Relaxed point defects in Y5Au2Bi (I4/mcm)

Each is one defect in a periodic cell, named by the atoms that it adds and removes. Nearby atoms may have rearranged, and its site needn't be the most stable one. Unless it was free, the lattice is the bulk crystal's, which may come from another functional.

One Bi vacancy (Au16Bi7Y40), relaxed in r2SCAN+rVV10:
63
Lattice="-8.0873 -8.0873 0 0 -16.1746 0 -16.1746 -16.1746 13.0951" pbc="T T T"
Y -4.044 -12.131 0.011
Y -4.044 -4.044 0.011
Au -6.985 -21.353 0.058
Au -2.909 -15.072 0.058
Au -5.178 -9.19 0.058
Y -8.087 -8.087 0.096
Au -1.102 -2.909 0.058
Y -6.838 -18.953 1.836
Y -5.309 -14.925 1.836
Y -9.337 -13.397 1.836
Y -2.778 -9.337 1.836
Y -9.359 -21.434 1.851
Y -2.828 -17.446 1.851
Y -6.816 -10.916 1.851
Y -5.259 -6.816 1.851
Bi -8.087 -16.175 3.274
Bi -4.044 -12.131 3.274
Bi -4.044 -4.044 3.274
Y -13.397 -25.511 4.711
Y -10.916 -22.991 4.696
Y -6.816 -21.434 4.696
Y -9.337 -18.953 4.711
Y -13.346 -17.446 4.696
Y -10.865 -14.925 4.711
Y -6.838 -13.397 4.711
Y -9.359 -10.916 4.696
Au -10.996 -25.364 6.49
Au -9.19 -21.353 6.49
Y -12.131 -20.218 6.537
Au -15.072 -19.084 6.49
Au -13.265 -15.072 6.49
Y -12.131 -12.131 6.537
Y -8.087 -8.087 6.451
Au -15.061 -27.193 6.555
Y -16.175 -24.262 6.573
Au -13.243 -23.148 6.555
Au -11.018 -17.289 6.555
Au -9.201 -13.243 6.555
Y -14.931 -29.582 8.36
Y -17.429 -27.072 8.378
Y -13.364 -25.516 8.378
Y -10.855 -23.018 8.36
Y -14.921 -21.451 8.378
Y -17.418 -18.942 8.36
Y -13.407 -17.418 8.36
Y -10.898 -14.921 8.378
Bi -16.175 -24.262 9.821
Bi -12.131 -20.218 9.821
Bi -16.175 -16.175 9.821
Bi -12.131 -12.131 9.821
Y -18.942 -33.593 11.283
Y -21.451 -31.095 11.264
Y -17.418 -29.582 11.283
Y -14.921 -27.072 11.264
Y -18.985 -25.516 11.264
Y -21.494 -23.018 11.283
Y -17.429 -21.451 11.264
Y -14.931 -18.942 11.283
Au -21.331 -33.463 13.088
Au -23.148 -29.418 13.088
Au -17.289 -27.193 13.088
Y -16.175 -24.262 13.07
Au -19.106 -23.148 13.088
